Relaxed surfaces of AgPd7O12 (Pm)

Miller indices refer to the conventional cell with roughly a = 6.2 Å, b = 3.1 Å, c = 25.4 Å, beta = 107.8°. A slab's termination, or an adsorbate's site, needn't be the most stable one. Unless it was free, the lattice is the bulk crystal's, which may come from another functional.

A (001) slab (2 Ag, 24 O and 14 Pd atoms), relaxed in RPBE with the first 28 atoms held:
40
Lattice="3.1424 0 0 0 6.3616 0 0 0 37.3807" pbc="T T F"
O 0 3.858 10.894
Pd 1.571 2.623 11.325
Pd 0 5.811 11.34
O 0 1.399 11.772
O 0 5.621 13.318
O 1.571 2.826 13.547
Pd 0 1.692 14.379
Pd 1.571 4.87 14.374
O 1.571 0.545 15.209
O 0 4.116 15.424
O 0 2.001 16.961
Pd 1.571 0.78 17.388
Pd 0 3.938 17.4
O 0 5.898 17.813
O 1.571 1.07 19.433
O 0 3.722 19.398
Pd 1.571 2.891 20.423
Ag 0 6.07 20.422
O 0 2.062 21.448
O 1.571 4.708 21.42
O 0 6.24 23.025
Pd 0 1.836 23.44
Pd 1.571 5 23.465
O 0 3.776 23.897
O 0 1.622 25.403
O 1.571 5.245 25.667
Pd 1.571 0.911 26.472
Pd 0 4.066 26.465
O 0 1.068 7.236
O 1.571 4.707 7.6
Pd 1.571 0.398 8.288
Pd 0 3.608 8.329
O 1.571 2.436 9.085
O 0 6.047 9.371
O 1.571 2.942 27.191
O 0 0.285 27.624
Ag 0 1.066 29.708
O 0 3.022 30.487
Pd 1.571 4.258 30.559
O 0 5.487 30.665

A (001) slab (2 Ag, 24 O and 14 Pd atoms), relaxed in RPBE with the first 20 atoms held:
40
Lattice="3.1424 0 0 0 6.3616 0 0 0 37.3807" pbc="T T F"
O 0 1.068 5.986
O 1.571 4.707 6.35
Pd 1.571 0.398 7.038
Pd 0 3.608 7.079
O 1.571 2.436 7.835
O 0 6.047 8.121
O 0 3.858 9.644
Pd 1.571 2.623 10.075
Pd 0 5.811 10.09
O 0 1.399 10.522
O 0 5.621 12.068
O 1.571 2.826 12.297
Pd 0 1.692 13.129
Pd 1.571 4.87 13.124
O 1.571 0.545 13.959
O 0 4.116 14.174
O 0 2.001 15.711
Pd 1.571 0.78 16.138
Pd 0 3.938 16.15
O 0 5.898 16.563
O 0 3.723 18.147
O 1.571 1.069 18.184
Pd 1.571 2.893 19.173
Ag 0 6.071 19.173
O 0 2.065 20.198
O 1.571 4.71 20.171
O 0 6.242 21.78
Pd 0 1.836 22.188
Pd 1.571 5.005 22.222
O 0 3.776 22.638
O 0 1.579 24.144
O 1.571 5.263 24.47
Pd 1.571 0.935 25.249
Pd 0 4.068 25.206
O 1.571 2.946 25.927
O 0 0.366 26.423
Ag 0 1.266 28.448
O 0 3.225 29.225
Pd 1.571 4.463 29.318
O 0 5.692 29.443

A (001) slab with OH added as an adsorbate (4 Ag, 1 H, 49 O and 28 Pd atoms), relaxed in RPBE with the first 40 atoms held:
82
Lattice="6.2847 0 0 0 6.3616 0 0 0 37.3807" pbc="T T F"
O 0 5.487 5.466
O 3.142 5.487 5.466
O 0 3.022 5.643
O 3.142 3.022 5.643
Pd 1.571 4.258 5.572
Pd 4.714 4.258 5.572
Ag 0 1.066 6.423
Ag 3.142 1.066 6.423
O 0 0.285 8.506
O 3.142 0.285 8.506
O 1.571 2.942 8.939
O 4.714 2.942 8.939
Pd 1.571 0.911 9.659
Pd 4.714 0.911 9.659
Pd 0 4.066 9.666
Pd 3.142 4.066 9.666
O 1.571 5.245 10.463
O 4.714 5.245 10.463
O 0 1.622 10.728
O 3.142 1.622 10.728
O 0 3.776 12.234
O 3.142 3.776 12.234
Pd 0 1.836 12.691
Pd 3.142 1.836 12.691
Pd 1.571 5 12.665
Pd 4.714 5 12.665
O 0 6.24 13.106
O 3.142 6.24 13.106
O 0 2.062 14.683
O 3.142 2.062 14.683
O 1.571 4.708 14.711
O 4.714 4.708 14.711
Pd 1.571 2.891 15.707
Pd 4.714 2.891 15.707
Ag 0 6.07 15.709
Ag 3.142 6.07 15.709
O 1.571 1.07 16.698
O 4.714 1.07 16.698
O 0 3.722 16.733
O 3.142 3.722 16.733
O 3.138 5.879 18.327
O 6.281 5.879 18.327
Pd 1.567 0.773 18.713
Pd 4.709 0.773 18.713
Pd 3.138 3.921 18.76
Pd 6.28 3.921 18.76
O 3.138 1.988 19.137
O 6.28 1.988 19.137
O 1.563 0.524 20.806
O 4.706 0.522 20.808
O 3.135 4.022 20.787
O 6.277 4.022 20.787
Pd 3.135 1.559 21.71
Pd 6.275 1.559 21.71
Pd 1.563 4.888 21.788
Pd 4.705 4.888 21.789
O 1.562 2.528 22.605
O 4.705 2.525 22.616
O 3.134 5.869 22.783
O 6.276 5.87 22.784
O 3.133 3.823 24.376
O 6.272 3.823 24.377
Pd 1.56 2.589 24.671
Pd 4.703 2.59 24.692
Pd 3.13 5.74 24.817
Pd 6.273 5.739 24.819
O 3.131 1.345 25.067
O 6.274 1.345 25.071
O 1.559 2.78 26.662
O 4.698 2.853 26.685
O 3.13 5.572 26.949
O 6.264 5.567 26.95
Pd 1.555 0.377 27.739
Pd 4.701 0.414 27.684
Pd 3.093 3.507 27.74
Pd 0.012 3.497 27.75
O 6.268 1.498 28.445
O 3.136 1.512 28.451
O 1.555 4.099 28.84
O 4.69 4.105 28.985
H 4.457 2.6 30.142
O 4.659 3.552 30.3

A (001) slab with OH added as an adsorbate (4 Ag, 1 H, 49 O and 28 Pd atoms), relaxed in RPBE with the first 40 atoms held:
82
Lattice="6.2847 0 0 0 6.3616 0 0 0 37.3807" pbc="T T F"
O 0 1.068 5.986
O 3.142 1.068 5.986
O 1.571 4.707 6.35
O 4.714 4.707 6.35
Pd 1.571 0.398 7.038
Pd 4.714 0.398 7.038
Pd 0 3.608 7.079
Pd 3.142 3.608 7.079
O 1.571 2.436 7.835
O 4.714 2.436 7.835
O 0 6.047 8.121
O 3.142 6.047 8.121
O 0 3.858 9.644
O 3.142 3.858 9.644
Pd 1.571 2.623 10.075
Pd 4.714 2.623 10.075
Pd 0 5.811 10.09
Pd 3.142 5.811 10.09
O 0 1.399 10.522
O 3.142 1.399 10.522
O 0 5.621 12.068
O 3.142 5.621 12.068
O 1.571 2.826 12.297
O 4.714 2.826 12.297
Pd 0 1.692 13.129
Pd 3.142 1.692 13.129
Pd 1.571 4.87 13.124
Pd 4.714 4.87 13.124
O 1.571 0.545 13.959
O 4.714 0.545 13.959
O 0 4.116 14.174
O 3.142 4.116 14.174
O 0 2.001 15.711
O 3.142 2.001 15.711
Pd 1.571 0.78 16.138
Pd 4.714 0.78 16.138
Pd 0 3.938 16.15
Pd 3.142 3.938 16.15
O 0 5.898 16.563
O 3.142 5.898 16.563
O 0 3.72 18.148
O 3.142 3.72 18.147
O 1.57 1.068 18.181
O 4.714 1.068 18.181
Pd 1.57 2.885 19.172
Pd 4.714 2.885 19.172
Ag 0 6.064 19.17
Ag 3.142 6.062 19.168
O 0 2.053 20.196
O 3.142 2.05 20.191
O 1.569 4.698 20.172
O 4.715 4.698 20.172
O 3.142 6.224 21.765
O 6.284 6.227 21.773
Pd 3.141 1.818 22.181
Pd 6.284 1.822 22.189
Pd 1.571 4.989 22.215
Pd 4.713 4.989 22.215
O 3.142 3.758 22.636
O 6.284 3.76 22.651
O 3.141 1.589 24.141
O 6.284 1.577 24.143
O 1.573 5.238 24.427
O 4.71 5.238 24.427
Pd 1.579 0.902 25.23
Pd 4.704 0.902 25.23
Pd 0 4.043 25.189
Pd 3.142 4.047 25.177
O 1.579 2.921 25.923
O 4.705 2.921 25.924
O 6.282 0.231 26.347
O 3.141 0.272 26.336
O 0.005 4.258 27.94
O 3.147 4.306 28.137
Ag 0.007 6.314 28.415
Pd 1.582 3.119 28.538
Pd 4.713 3.119 28.538
Ag 3.145 6.347 28.62
O 0.005 1.956 29.023
O 3.147 2.003 29.156
O 0.034 5.791 30.358
H 0.032 0.28 30.837

A (001) slab with OH added as an adsorbate (4 Ag, 1 H, 49 O and 28 Pd atoms), relaxed in RPBE with the first 40 atoms held:
82
Lattice="6.2847 0 0 0 6.3616 0 0 0 37.3807" pbc="T T F"
O 0 1.068 5.986
O 3.142 1.068 5.986
O 1.571 4.707 6.35
O 4.714 4.707 6.35
Pd 1.571 0.398 7.038
Pd 4.714 0.398 7.038
Pd 0 3.608 7.079
Pd 3.142 3.608 7.079
O 1.571 2.436 7.835
O 4.714 2.436 7.835
O 0 6.047 8.121
O 3.142 6.047 8.121
O 0 3.858 9.644
O 3.142 3.858 9.644
Pd 1.571 2.623 10.075
Pd 4.714 2.623 10.075
Pd 0 5.811 10.09
Pd 3.142 5.811 10.09
O 0 1.399 10.522
O 3.142 1.399 10.522
O 0 5.621 12.068
O 3.142 5.621 12.068
O 1.571 2.826 12.297
O 4.714 2.826 12.297
Pd 0 1.692 13.129
Pd 3.142 1.692 13.129
Pd 1.571 4.87 13.124
Pd 4.714 4.87 13.124
O 1.571 0.545 13.959
O 4.714 0.545 13.959
O 0 4.116 14.174
O 3.142 4.116 14.174
O 0 2.001 15.711
O 3.142 2.001 15.711
Pd 1.571 0.78 16.138
Pd 4.714 0.78 16.138
Pd 0 3.938 16.15
Pd 3.142 3.938 16.15
O 0 5.898 16.563
O 3.142 5.898 16.563
O 0 3.722 18.147
O 3.142 3.722 18.147
O 1.571 1.069 18.183
O 4.714 1.07 18.183
Pd 1.571 2.891 19.174
Pd 4.713 2.891 19.174
Ag 0 6.067 19.169
Ag 3.142 6.067 19.169
O 0 2.066 20.202
O 3.142 2.065 20.198
O 1.571 4.699 20.173
O 4.713 4.699 20.173
O 3.142 6.234 21.762
O 6.284 6.233 21.763
Pd 3.142 1.822 22.189
Pd 6.284 1.818 22.195
Pd 1.571 5.001 22.223
Pd 4.712 5 22.223
O 3.141 3.766 22.661
O 6.284 3.765 22.66
O 3.141 1.501 24.13
O 6.283 1.506 24.141
O 1.573 5.282 24.509
O 4.71 5.281 24.511
Pd 0 4.063 25.18
Pd 3.141 4.066 25.187
Pd 1.577 0.927 25.29
Pd 4.706 0.926 25.289
O 1.57 2.949 25.879
O 4.714 2.946 25.879
O 0 0.74 26.563
O 3.14 0.724 26.591
O 1.563 4.984 27.909
O 4.704 4.985 27.892
Pd 6.276 6.183 28.375
Ag 4.702 2.964 28.485
Pd 3.136 6.146 28.454
Ag 1.585 2.968 28.553
O 4.726 0.937 29.031
O 1.55 0.92 29.073
O 3.175 5.209 30.211
H 2.635 5.768 30.801

A (001) slab with O2H added as an adsorbate (4 Ag, 1 H, 50 O and 28 Pd atoms), relaxed in RPBE with the first 40 atoms held:
83
Lattice="6.2847 0 0 0 6.3616 0 0 0 37.3807" pbc="T T F"
O 0 5.487 5.466
O 3.142 5.487 5.466
O 0 3.022 5.643
O 3.142 3.022 5.643
Pd 1.571 4.258 5.572
Pd 4.714 4.258 5.572
Ag 0 1.066 6.423
Ag 3.142 1.066 6.423
O 0 0.285 8.506
O 3.142 0.285 8.506
O 1.571 2.942 8.939
O 4.714 2.942 8.939
Pd 1.571 0.911 9.659
Pd 4.714 0.911 9.659
Pd 0 4.066 9.666
Pd 3.142 4.066 9.666
O 1.571 5.245 10.463
O 4.714 5.245 10.463
O 0 1.622 10.728
O 3.142 1.622 10.728
O 0 3.776 12.234
O 3.142 3.776 12.234
Pd 0 1.836 12.691
Pd 3.142 1.836 12.691
Pd 1.571 5 12.665
Pd 4.714 5 12.665
O 0 6.24 13.106
O 3.142 6.24 13.106
O 0 2.062 14.683
O 3.142 2.062 14.683
O 1.571 4.708 14.711
O 4.714 4.708 14.711
Pd 1.571 2.891 15.707
Pd 4.714 2.891 15.707
Ag 0 6.07 15.709
Ag 3.142 6.07 15.709
O 1.571 1.07 16.698
O 4.714 1.07 16.698
O 0 3.722 16.733
O 3.142 3.722 16.733
O 0.002 5.878 18.328
O 3.145 5.878 18.328
Pd 1.574 0.772 18.714
Pd 4.716 0.772 18.714
Pd 0.002 3.92 18.761
Pd 3.145 3.92 18.761
O 0.003 1.987 19.138
O 3.145 1.987 19.137
O 1.576 0.521 20.81
O 4.717 0.523 20.809
O 0.004 4.02 20.788
O 3.146 4.019 20.788
Pd 0.006 1.558 21.712
Pd 3.146 1.558 21.713
Pd 1.575 4.884 21.791
Pd 4.718 4.885 21.79
O 1.575 2.524 22.618
O 4.72 2.527 22.61
O 0.005 5.865 22.785
O 3.147 5.864 22.785
O 0.009 3.817 24.386
O 3.148 3.817 24.38
Pd 1.579 2.585 24.697
Pd 4.718 2.583 24.68
Pd 0.011 5.735 24.82
Pd 3.152 5.732 24.819
O 0.007 1.34 25.075
O 3.149 1.337 25.068
O 1.594 2.828 26.694
O 4.716 2.762 26.677
O 0.03 5.562 26.945
O 3.158 5.562 26.949
Pd 1.595 0.41 27.693
Pd 4.737 0.376 27.721
Pd 6.28 3.498 27.742
Pd 3.194 3.489 27.763
O 0.014 1.49 28.43
O 3.173 1.482 28.44
O 4.742 4.086 28.864
O 1.558 4.166 28.954
O 1.508 3.537 30.298
H 6.031 3.986 30.803
O 0.633 4.33 31.071

A (001) slab with O2H added as an adsorbate (4 Ag, 1 H, 50 O and 28 Pd atoms), relaxed in RPBE with the first 40 atoms held:
83
Lattice="6.2847 0 0 0 6.3616 0 0 0 37.3807" pbc="T T F"
O 0 1.068 5.986
O 3.142 1.068 5.986
O 1.571 4.707 6.35
O 4.714 4.707 6.35
Pd 1.571 0.398 7.038
Pd 4.714 0.398 7.038
Pd 0 3.608 7.079
Pd 3.142 3.608 7.079
O 1.571 2.436 7.835
O 4.714 2.436 7.835
O 0 6.047 8.121
O 3.142 6.047 8.121
O 0 3.858 9.644
O 3.142 3.858 9.644
Pd 1.571 2.623 10.075
Pd 4.714 2.623 10.075
Pd 0 5.811 10.09
Pd 3.142 5.811 10.09
O 0 1.399 10.522
O 3.142 1.399 10.522
O 0 5.621 12.068
O 3.142 5.621 12.068
O 1.571 2.826 12.297
O 4.714 2.826 12.297
Pd 0 1.692 13.129
Pd 3.142 1.692 13.129
Pd 1.571 4.87 13.124
Pd 4.714 4.87 13.124
O 1.571 0.545 13.959
O 4.714 0.545 13.959
O 0 4.116 14.174
O 3.142 4.116 14.174
O 0 2.001 15.711
O 3.142 2.001 15.711
Pd 1.571 0.78 16.138
Pd 4.714 0.78 16.138
Pd 0 3.938 16.15
Pd 3.142 3.938 16.15
O 0 5.898 16.563
O 3.142 5.898 16.563
O 0 3.723 18.147
O 3.143 3.723 18.146
O 1.571 1.071 18.185
O 4.714 1.07 18.185
Pd 1.571 2.895 19.174
Pd 4.714 2.895 19.174
Ag 0 6.073 19.172
Ag 3.143 6.072 19.171
O 0 2.069 20.202
O 3.143 2.068 20.198
O 1.571 4.711 20.167
O 4.714 4.711 20.167
O 0.001 6.249 21.776
O 3.143 6.246 21.772
Pd 0.001 1.84 22.196
Pd 3.143 1.836 22.189
Pd 1.571 5.012 22.218
Pd 4.715 5.012 22.218
O 0.001 3.782 22.641
O 3.143 3.779 22.641
O 3.143 1.569 24.143
O 0.001 1.586 24.156
O 1.565 5.28 24.46
O 4.722 5.28 24.46
Pd 0.001 4.076 25.174
Pd 3.144 4.08 25.166
Pd 4.716 0.95 25.267
Pd 1.572 0.95 25.267
O 1.582 2.969 25.88
O 4.705 2.969 25.88
O 3.145 0.329 26.408
O 0 0.39 26.481
O 0.016 2.954 28.457
Ag 3.157 0.841 28.577
Ag 0.027 0.914 28.635
O 3.156 2.878 28.829
Pd 1.592 4.091 28.937
Pd 4.72 4.093 28.917
O 0.011 5.284 29.188
O 3.16 5.279 29.336
O 0.101 1.052 30.762
O 0.427 2.281 31.335
H 5.839 2.709 31.482

A (001) slab (4 Ag, 48 O and 28 Pd atoms), relaxed in RPBE with the first 40 atoms held:
80
Lattice="6.2847 0 0 0 6.3616 0 0 0 37.3807" pbc="T T F"
O 0 5.487 5.466
O 3.142 5.487 5.466
O 0 3.022 5.643
O 3.142 3.022 5.643
Pd 1.571 4.258 5.572
Pd 4.714 4.258 5.572
Ag 0 1.066 6.423
Ag 3.142 1.066 6.423
O 0 0.285 8.506
O 3.142 0.285 8.506
O 1.571 2.942 8.939
O 4.714 2.942 8.939
Pd 1.571 0.911 9.659
Pd 4.714 0.911 9.659
Pd 0 4.066 9.666
Pd 3.142 4.066 9.666
O 1.571 5.245 10.463
O 4.714 5.245 10.463
O 0 1.622 10.728
O 3.142 1.622 10.728
O 0 3.776 12.234
O 3.142 3.776 12.234
Pd 0 1.836 12.691
Pd 3.142 1.836 12.691
Pd 1.571 5 12.665
Pd 4.714 5 12.665
O 0 6.24 13.106
O 3.142 6.24 13.106
O 0 2.062 14.683
O 3.142 2.062 14.683
O 1.571 4.708 14.711
O 4.714 4.708 14.711
Pd 1.571 2.891 15.707
Pd 4.714 2.891 15.707
Ag 0 6.07 15.709
Ag 3.142 6.07 15.709
O 1.571 1.07 16.698
O 4.714 1.07 16.698
O 0 3.722 16.733
O 3.142 3.722 16.733
O 3.141 5.883 18.327
O 6.284 5.883 18.327
Pd 1.57 0.776 18.716
Pd 4.712 0.776 18.716
Pd 3.141 3.925 18.756
Pd 6.284 3.925 18.756
O 3.141 1.992 19.138
O 6.284 1.992 19.138
O 1.569 0.535 20.819
O 4.712 0.535 20.819
O 3.14 4.035 20.779
O 6.283 4.035 20.779
Pd 3.14 1.584 21.715
Pd 6.282 1.584 21.715
Pd 1.569 4.896 21.781
Pd 4.711 4.896 21.782
O 1.569 2.569 22.613
O 4.711 2.568 22.613
O 3.14 5.863 22.774
O 6.282 5.863 22.775
O 3.139 3.829 24.416
O 6.282 3.829 24.416
Pd 1.568 2.595 24.7
Pd 4.71 2.595 24.7
Pd 3.139 5.753 24.803
Pd 6.282 5.753 24.803
O 3.139 1.35 25.036
O 6.282 1.35 25.036
O 1.568 2.743 26.717
O 4.71 2.745 26.717
O 3.138 5.634 26.897
O 6.281 5.635 26.897
Pd 1.567 0.432 27.726
Pd 4.71 0.432 27.727
Pd 3.138 3.571 27.732
Pd 6.282 3.571 27.732
O 3.138 1.524 28.485
O 6.281 1.524 28.485
O 1.567 4.335 28.735
O 4.71 4.333 28.733
